Relaxed point defects in YZrO3 (C2)

Each is one defect in a periodic cell, named by the atoms that it adds and removes. Nearby atoms may have rearranged, and its site needn't be the most stable one. Unless it was free, the lattice is the bulk crystal's, which may come from another functional.

One interstitial N atom (NO48Y16Zr16, charge -3), loosely relaxed in r2SCAN:
81
Lattice="0 10.2915 0 7.2802 0 -7.337 -7.3758 0 -7.332" pbc="T T T"
O -0.051 8.667 -13.092
O -0.048 1.427 -12.924
O -0.012 5.945 -12.659
Y -1.871 7.281 -12.588
Zr 1.711 7.373 -12.609
O 1.721 3.56 -11.346
Y -0.113 10.065 -11.295
O 1.888 0.892 -11.201
O -1.718 3.477 -11.211
O 1.61 8.599 -10.825
Y -0.087 4.927 -10.726
O -2.176 6.012 -10.732
O -1.913 8.689 -10.703
Zr -1.928 2.162 -9.488
O -0.228 0.829 -9.391
Y 1.656 2.174 -9.412
O 3.868 5.968 -9.337
O -3.455 0.728 -9.195
Y -5.268 2.125 -9.161
Zr 5.128 2.144 -9.105
O -0.117 6.563 -9.102
Zr -2.208 7.321 -9.105
Y 2.019 7.291 -9.12
O 3.867 8.71 -9.05
O -0.139 3.545 -8.935
O 3.396 3.454 -8.926
O -3.414 3.582 -8.931
O -3.924 8.536 -8.816
O 5.16 0.731 -7.443
O 1.792 1.253 -7.395
O 5.604 3.568 -7.404
O -2.18 5.879 -7.422
O -5.533 6.39 -7.36
O -1.679 8.72 -7.396
Zr 3.281 10.066 -7.416
Y -0.063 10.273 -7.351
O -5.308 0.748 -7.287
O -1.88 1.266 -7.326
O -5.725 3.557 -7.25
Zr -4.039 4.926 -7.339
Zr 3.924 4.922 -7.348
Y -0.056 5.107 -7.35
Y 7.272 5.076 -7.337
O 2.065 5.881 -7.281
O 5.413 6.394 -7.347
O 1.577 8.725 -7.33
Zr -3.418 10.025 -7.266
O 3.816 8.51 -5.926
O -3.504 3.483 -5.766
O 0.037 3.555 -5.756
O 3.285 3.582 -5.76
Zr -5.259 2.146 -5.573
O 0.013 6.564 -5.599
Y -2.155 7.294 -5.577
Zr 2.096 7.323 -5.595
N -3.988 8.69 -5.622
O 3.334 0.717 -5.497
O -3.551 0.906 -5.457
Y 5.14 2.134 -5.529
O -3.99 5.935 -5.363
O 0.098 0.828 -5.289
Y -1.745 2.199 -5.273
Zr 1.819 2.163 -5.18
Y -0.023 4.942 -3.982
O 2.063 6.018 -3.956
O 1.79 8.694 -4
O -1.742 8.566 -3.814
Zr -3.735 9.853 -3.757
Zr 3.63 4.628 -3.671
Zr -3.695 4.764 -3.691
Zr 3.632 10.074 -3.67
O 1.588 3.485 -3.475
O -2.086 0.852 -3.395
O -1.851 3.565 -3.376
Y -0.026 10.054 -3.381
Zr -1.785 7.317 -2.1
Y 1.765 7.291 -2.104
O -0.125 5.964 -2.038
O -0.058 1.401 -1.774
O -0.078 8.656 -1.589
Y -0.011 10.253 -0.013

One interstitial N atom (NO48Y16Zr16, charge -1), loosely relaxed in r2SCAN:
81
Lattice="0 10.2915 0 7.2802 0 -7.337 -7.3758 0 -7.332" pbc="T T T"
O -0.035 8.671 -13.083
O -0.022 1.427 -12.936
O -0.016 5.939 -12.661
Y -1.844 7.307 -12.609
Zr 1.705 7.359 -12.615
O 1.696 3.538 -11.34
Y -0.099 10.071 -11.284
O 1.893 0.891 -11.19
O -1.907 3.422 -11.14
O -2.17 6.03 -10.772
O 1.671 8.589 -10.843
Y -0.097 4.912 -10.738
O -1.891 8.681 -10.702
O -0.182 0.809 -9.355
O -3.494 0.875 -9.433
Zr -1.845 2.16 -9.382
Y 1.684 2.16 -9.398
O 3.865 5.989 -9.36
Zr 5.134 2.145 -9.112
Y -5.31 2.161 -9.118
O -0.124 6.541 -9.111
Zr -2.19 7.315 -9.098
Y 2.02 7.288 -9.122
O 3.87 8.722 -8.974
O -0.15 3.523 -8.933
O 3.408 3.466 -8.925
O -3.926 8.623 -8.922
O -3.423 3.535 -8.844
O 5.16 0.726 -7.412
O -1.917 1.229 -7.373
O 5.613 3.566 -7.395
Zr 3.917 4.913 -7.361
Y -0.054 5.112 -7.351
O -2.172 5.872 -7.412
O -5.517 6.379 -7.356
O -1.696 8.689 -7.424
Zr 3.308 10.066 -7.385
Y -0.072 10.212 -7.353
O -5.301 0.736 -7.335
O 1.808 1.235 -7.348
Zr -4.016 4.906 -7.336
Y 7.275 5.074 -7.337
O 2.075 5.887 -7.265
O 5.393 6.398 -7.346
O 1.596 8.708 -7.295
Zr -3.465 9.987 -7.281
O -5.741 3.55 -7.243
O 0.04 3.534 -5.754
O 3.806 8.589 -5.792
O -3.518 3.505 -5.734
O 3.332 3.586 -5.736
N -3.989 8.701 -5.69
Y 5.207 2.14 -5.578
Zr -5.265 2.152 -5.563
O 0.02 6.555 -5.595
Y -2.15 7.286 -5.569
Zr 2.065 7.334 -5.591
O -3.568 0.907 -5.471
O 0.045 0.81 -5.326
O 3.363 0.85 -5.341
Zr 1.717 2.15 -5.267
Y -1.782 2.195 -5.282
O -3.983 5.965 -5.324
Y -0.014 4.93 -3.964
O 1.78 8.705 -3.989
O 2.039 6.053 -3.942
Zr 3.642 4.748 -3.786
O -1.795 8.567 -3.803
Zr -3.734 9.852 -3.778
Zr -3.696 4.757 -3.689
Zr 3.634 9.916 -3.687
O 1.774 3.441 -3.562
O -2.096 0.859 -3.405
O -1.832 3.548 -3.373
Y -0.053 10.067 -3.387
Zr -1.783 7.317 -2.094
Y 1.754 7.297 -2.08
O -0.117 5.953 -2.032
O -0.076 1.405 -1.769
O -0.08 8.659 -1.599
Y -0.004 10.237 -0.017

One interstitial N atom (NO48Y16Zr16, charge -2, atomic moments summing to 0.6 μB), loosely relaxed in r2SCAN:
81
Lattice="0 10.2915 0 7.2802 0 -7.337 -7.3758 0 -7.332" pbc="T T T"
O -0.042 8.663 -13.09
O -0.044 1.424 -12.921
O -0.02 5.938 -12.661
Y -1.861 7.292 -12.596
Zr 1.71 7.363 -12.609
O 1.713 3.556 -11.346
Y -0.098 10.059 -11.292
O 1.897 0.894 -11.2
O -1.779 3.465 -11.18
O 1.626 8.599 -10.828
Y -0.095 4.92 -10.734
O -2.185 6.04 -10.736
O -1.905 8.707 -10.7
O -0.214 0.823 -9.384
Zr -1.893 2.157 -9.442
Y 1.665 2.173 -9.41
O 3.866 5.966 -9.339
O -3.466 0.753 -9.228
Y -5.29 2.122 -9.141
Zr 5.127 2.144 -9.107
O -0.118 6.557 -9.106
Zr -2.195 7.331 -9.095
Y 2.021 7.286 -9.124
O -3.433 3.564 -8.961
O 3.869 8.713 -9.035
O -0.144 3.537 -8.933
O 3.404 3.453 -8.926
O -3.92 8.55 -8.848
O 5.165 0.733 -7.437
O 1.792 1.254 -7.38
O 5.605 3.568 -7.392
Y -0.055 5.109 -7.35
O -2.182 5.876 -7.429
O -5.527 6.387 -7.36
O -1.681 8.716 -7.404
Zr 3.29 10.072 -7.407
Y -0.062 10.256 -7.351
O -5.311 0.743 -7.292
O -1.881 1.264 -7.341
O -5.727 3.554 -7.262
Zr -4.039 4.918 -7.339
Zr 3.921 4.918 -7.347
Y 7.269 5.075 -7.338
O 2.07 5.883 -7.269
O 5.404 6.396 -7.347
O 1.586 8.722 -7.321
Zr -3.427 10.021 -7.274
O 3.811 8.534 -5.873
O -3.509 3.482 -5.768
O 0.042 3.549 -5.758
O 3.302 3.56 -5.738
Zr -5.258 2.144 -5.57
O 0.016 6.561 -5.593
Y -2.158 7.289 -5.574
Zr 2.087 7.335 -5.599
N -3.992 8.688 -5.64
O 3.346 0.748 -5.47
O -3.552 0.903 -5.469
Y 5.167 2.135 -5.55
O -3.988 5.933 -5.362
O 0.087 0.824 -5.296
Y -1.755 2.2 -5.273
Zr 1.784 2.165 -5.229
Y -0.013 4.935 -3.973
O 1.783 8.715 -3.995
O 2.076 6.046 -3.949
O -1.755 8.566 -3.814
Zr -3.733 9.845 -3.765
Zr 3.63 4.695 -3.662
Zr -3.698 4.763 -3.692
Zr 3.63 10.017 -3.675
O 1.649 3.476 -3.502
O -2.096 0.857 -3.397
O -1.845 3.566 -3.379
Y -0.049 10.05 -3.383
Zr -1.789 7.312 -2.099
Y 1.752 7.304 -2.094
O -0.122 5.96 -2.038
O -0.059 1.395 -1.779
O -0.086 8.655 -1.591
Y -0.011 10.242 -0.013
